Relaxed structures: Fddd TiGe2(001) on Pnnm FeP2(001)

4 cells of TiGe2(001) on 3 of FeP2(001), with [100] along [100]; the film is strained by −1.8% and −1.9% in the plane and +1.3% along its normal. The learned potential PET-MAD placed the film on the substrate, for up to three pairs of terminations. DFT then relaxed up to 6 Å on each side of the interface, with the rest of the substrate held and the rest of the film rigid, and the same atoms of each slab alone.

The interface (51 Fe, 48 Ge, 102 P and 24 Ti atoms), relaxed in r2SCAN+rVV10:
225
Lattice="4.9182 0 0 0 16.8633 0 0 0 48" pbc="T T F"
P 0.801 2.02 6.741
P 4.126 3.601 6.737
P 0.801 7.641 6.741
P 4.126 9.222 6.737
P 0.801 13.262 6.741
P 4.126 14.843 6.737
Fe 0.003 0.001 6.754
Fe 0.003 5.622 6.754
Fe 0.003 11.243 6.754
P 3.302 0.743 7.939
P 1.624 4.885 7.935
P 3.302 6.364 7.939
P 1.624 10.506 7.935
P 3.302 11.985 7.939
P 1.624 16.128 7.935
Fe 2.461 2.813 7.965
Fe 2.461 8.435 7.965
Fe 2.461 14.056 7.965
P 0.84 2.074 9.342
P 4.081 3.555 9.342
P 0.84 7.695 9.342
P 4.081 9.176 9.342
P 0.84 13.316 9.342
P 4.081 14.797 9.342
Fe 0.003 0.002 9.365
Fe 0.003 5.623 9.365
Fe 0.003 11.245 9.365
P 3.301 0.731 10.682
Fe 2.46 2.811 10.684
P 1.619 4.89 10.682
P 3.301 6.352 10.682
Fe 2.46 8.432 10.684
P 1.619 10.511 10.682
P 3.301 11.973 10.682
Fe 2.46 14.054 10.684
P 1.619 16.132 10.682
Fe 0 0 12.026
P 0.84 2.076 12.026
P 4.078 3.545 12.026
Fe 0 5.621 12.026
P 0.84 7.697 12.026
P 4.078 9.166 12.026
Fe 0 11.242 12.026
P 0.84 13.318 12.026
P 4.078 14.787 12.026
P 3.299 0.735 13.381
Fe 2.459 2.81 13.381
P 1.619 4.886 13.381
P 3.299 6.356 13.381
Fe 2.459 8.432 13.381
P 1.619 10.508 13.381
P 3.299 11.977 13.381
Fe 2.459 14.053 13.381
P 1.619 16.129 13.381
Fe 0 0 14.737
P 0.84 2.076 14.737
P 4.078 3.545 14.737
Fe 0 5.621 14.737
P 0.84 7.697 14.737
P 4.078 9.166 14.737
Fe 0 11.242 14.737
P 0.84 13.318 14.737
P 4.078 14.787 14.737
P 3.299 0.735 16.092
Fe 2.459 2.81 16.092
P 1.619 4.886 16.092
P 3.299 6.356 16.092
Fe 2.459 8.432 16.092
P 1.619 10.508 16.092
P 3.299 11.977 16.092
Fe 2.459 14.053 16.092
P 1.619 16.129 16.092
Fe 0 0 17.447
P 0.84 2.076 17.447
P 4.078 3.545 17.447
Fe 0 5.621 17.447
P 0.84 7.697 17.447
P 4.078 9.166 17.447
Fe 0 11.242 17.447
P 0.84 13.318 17.447
P 4.078 14.787 17.447
P 3.299 0.735 18.803
Fe 2.459 2.81 18.803
P 1.619 4.886 18.803
P 3.299 6.356 18.803
Fe 2.459 8.432 18.803
P 1.619 10.508 18.803
P 3.299 11.977 18.803
Fe 2.459 14.053 18.803
P 1.619 16.129 18.803
Fe 0 0 20.158
P 0.84 2.076 20.158
P 4.078 3.545 20.158
Fe 0 5.621 20.158
P 0.84 7.697 20.158
P 4.078 9.166 20.158
Fe 0 11.242 20.158
P 0.84 13.318 20.158
P 4.078 14.787 20.158
P 3.299 0.735 21.514
Fe 2.459 2.81 21.514
P 1.619 4.886 21.514
P 3.299 6.356 21.514
Fe 2.459 8.432 21.514
P 1.619 10.508 21.514
P 3.299 11.977 21.514
Fe 2.459 14.053 21.514
P 1.619 16.129 21.514
Fe 0 0 22.869
P 0.84 2.076 22.869
P 4.078 3.545 22.869
Fe 0 5.621 22.869
P 0.84 7.697 22.869
P 4.078 9.166 22.869
Fe 0 11.242 22.869
P 0.84 13.318 22.869
P 4.078 14.787 22.869
P 3.304 0.737 24.223
Fe 2.458 2.816 24.195
P 1.617 4.888 24.232
P 3.308 6.351 24.247
Fe 2.454 8.432 24.229
P 3.297 11.972 24.247
Fe 2.462 14.045 24.237
P 1.621 16.13 24.232
P 1.604 10.508 24.251
P 0.832 2.067 25.523
P 4.075 3.551 25.541
Fe 0.005 -0.002 25.552
Fe 0.009 5.619 25.599
P 0.835 7.688 25.555
P 4.067 9.171 25.559
Fe 4.901 11.238 25.614
P 0.849 13.309 25.576
P 4.086 14.793 25.576
Fe 2.438 2.822 26.831
Fe 2.449 8.435 26.91
P 3.309 0.752 26.955
P 1.631 4.872 26.981
P 3.273 11.973 27.008
Fe 2.477 14.039 26.962
P 1.628 16.151 26.966
P 3.315 6.339 27.078
P 1.576 10.51 27.057
Fe 0.019 0.031 28.248
P 0.841 2.139 28.207
P 3.945 3.531 28.235
P 0.834 7.712 28.168
P 4.057 9.097 28.28
P 0.89 13.335 28.259
P 4.146 14.843 28.258
Fe 0.05 5.571 28.383
Fe 4.823 11.25 28.379
Ti 2.957 13.797 30.11
Ge 3.365 16.752 30.131
Ge 0.865 4.037 30.223
Ge 3.089 10.954 30.153
Ge 0.945 15.565 30.156
Ti 3.245 5.402 30.286
Ge 0.765 6.777 30.338
Ge 3.171 8.155 30.329
Ti 0.749 9.523 30.276
Ge 0.761 12.222 30.346
Ti 0.774 1.291 30.447
Ge 3.174 2.546 30.353
Ge 4.387 10.337 32.435
Ge 4.395 13.213 32.362
Ge 4.494 4.72 32.466
Ge 2.032 6.113 32.543
Ti 4.469 7.518 32.547
Ge 1.975 8.929 32.546
Ti 1.996 11.764 32.529
Ge 1.977 14.585 32.486
Ti 4.446 15.993 32.499
Ge 2.024 0.467 32.557
Ge 4.421 1.953 32.578
Ti 1.982 3.34 32.558
Ge 0.775 2.611 34.75
Ge 3.221 4.041 34.731
Ti 0.756 5.435 34.723
Ge 3.225 6.837 34.739
Ge 0.751 8.256 34.736
Ti 3.225 9.659 34.715
Ge 0.744 11.046 34.692
Ge 3.216 12.47 34.705
Ti 0.739 13.852 34.676
Ge 3.224 15.253 34.715
Ge 0.748 16.678 34.719
Ti 3.213 1.213 34.756
Ge 4.436 0.514 36.916
Ge 1.999 1.925 36.919
Ti 4.447 3.326 36.913
Ge 1.977 4.73 36.916
Ge 4.458 6.141 36.919
Ti 1.987 7.542 36.913
Ge 4.436 8.946 36.916
Ge 1.999 10.357 36.919
Ti 4.447 11.758 36.913
Ge 1.977 13.162 36.916
Ge 4.458 14.573 36.919
Ti 1.987 15.973 36.913
Ti 0.756 1.221 39.078
Ge 3.25 2.632 39.118
Ge 0.722 4.027 39.121
Ti 3.215 5.437 39.078
Ge 0.791 6.848 39.118
Ge 3.181 8.243 39.121
Ti 0.756 9.652 39.078
Ge 3.25 11.064 39.118
Ge 0.722 12.459 39.121
Ti 3.215 13.868 39.078
Ge 0.791 15.279 39.118
Ge 3.181 16.675 39.121
Ti 1.987 3.325 41.21
Ti 4.446 7.541 41.21
Ti 1.987 11.757 41.21
Ti 4.446 15.973 41.21
Ge 1.966 0.488 41.362
Ge 4.467 1.95 41.364
Ge 4.426 4.703 41.362
Ge 2.008 6.166 41.364
Ge 1.966 8.919 41.362
Ge 4.467 10.382 41.364
Ge 4.426 13.135 41.362
Ge 2.008 14.598 41.364

The strained slab of Fddd TiGe2(001) alone (48 Ge and 24 Ti atoms), relaxed in r2SCAN+rVV10:
72
Lattice="4.9182 0 0 0 16.8633 0 0 0 25.6" pbc="T T F"
Ge 0.537 6.881 7.146
Ge 3.286 2.551 7.202
Ge 0.647 4.086 7.201
Ge 3.336 8.2 7.161
Ge 3.29 10.974 7.203
Ge 0.644 12.527 7.201
Ge 0.572 15.306 7.156
Ge 3.372 16.627 7.151
Ti 0.823 1.23 7.383
Ti 3.101 5.402 7.381
Ti 0.818 9.651 7.386
Ti 3.106 13.844 7.385
Ge 2.014 0.476 9.495
Ge 4.403 1.928 9.476
Ti 1.963 3.319 9.48
Ge 4.441 4.709 9.474
Ge 1.911 6.161 9.492
Ge 2.011 8.907 9.501
Ge 4.402 10.36 9.479
Ti 1.963 11.751 9.474
Ge 4.442 13.141 9.477
Ge 1.914 14.594 9.498
Ti 4.42 7.536 9.561
Ti 4.423 15.965 9.562
Ti 3.2 1.201 11.723
Ge 0.75 2.608 11.716
Ge 3.177 4.03 11.715
Ti 0.725 5.438 11.722
Ge 3.188 6.808 11.727
Ge 0.735 8.259 11.729
Ti 3.2 9.632 11.724
Ge 0.75 11.04 11.715
Ge 3.176 12.461 11.715
Ti 0.725 13.87 11.723
Ge 3.19 15.241 11.729
Ge 0.737 16.693 11.727
Ge 4.411 0.506 13.914
Ge 1.974 1.917 13.917
Ti 4.422 3.317 13.911
Ge 1.952 4.722 13.914
Ge 4.433 6.133 13.917
Ti 1.962 7.533 13.911
Ge 4.411 8.938 13.914
Ge 1.974 10.349 13.917
Ti 4.422 11.749 13.911
Ge 1.952 13.153 13.914
Ge 4.433 14.565 13.917
Ti 1.962 15.965 13.911
Ti 0.731 1.212 16.075
Ge 3.225 2.623 16.116
Ge 0.697 4.019 16.119
Ti 3.19 5.428 16.075
Ge 0.766 6.839 16.116
Ge 3.156 8.235 16.119
Ti 0.731 9.644 16.075
Ge 3.225 11.055 16.116
Ge 0.697 12.45 16.119
Ti 3.19 13.86 16.075
Ge 0.766 15.271 16.116
Ge 3.156 16.666 16.119
Ti 1.962 3.317 18.207
Ti 4.421 7.533 18.207
Ti 1.962 11.748 18.207
Ti 4.421 15.964 18.207
Ge 1.941 0.479 18.36
Ge 4.442 1.942 18.361
Ge 4.401 4.695 18.36
Ge 1.983 6.158 18.361
Ge 1.941 8.911 18.36
Ge 4.442 10.374 18.361
Ge 4.401 13.127 18.36
Ge 1.983 14.589 18.361
